Relaxed point defects in Y2Zr6N9 (P-31m)

Each is one defect in a periodic cell, named by the atoms that it adds and removes. Nearby atoms may have rearranged, and its site needn't be the most stable one. Unless it was free, the lattice is the bulk crystal's, which may come from another functional.

One interstitial He atom (HeN9Y2Zr6), relaxed in r2SCAN with the lattice free:
18
Lattice="2.8296 4.901 0 0 -9.802 0 -2.8296 -4.901 -8.2079" pbc="T T T"
Y -2.821 -11.423 -8.202
Y -2.821 -8.156 -8.202
He -2.821 -4.889 -8.202
N -0.981 -8.075 -6.628
N -0.841 -4.889 -6.628
N -0.981 -1.702 -6.628
Zr -1.845 -9.79 -5.456
Zr 0.935 -1.593 -5.456
Zr 0.935 1.618 -5.456
N 0.009 -6.522 -4.098
N 0.009 -3.255 -4.098
N 0.009 0.012 -4.098
Zr -0.918 -8.184 -2.74
Zr -0.918 -1.593 -2.74
Zr 1.862 0.012 -2.74
N 0.858 -4.889 -1.568
N 0.998 -1.702 -1.568
N 0.998 1.727 -1.568
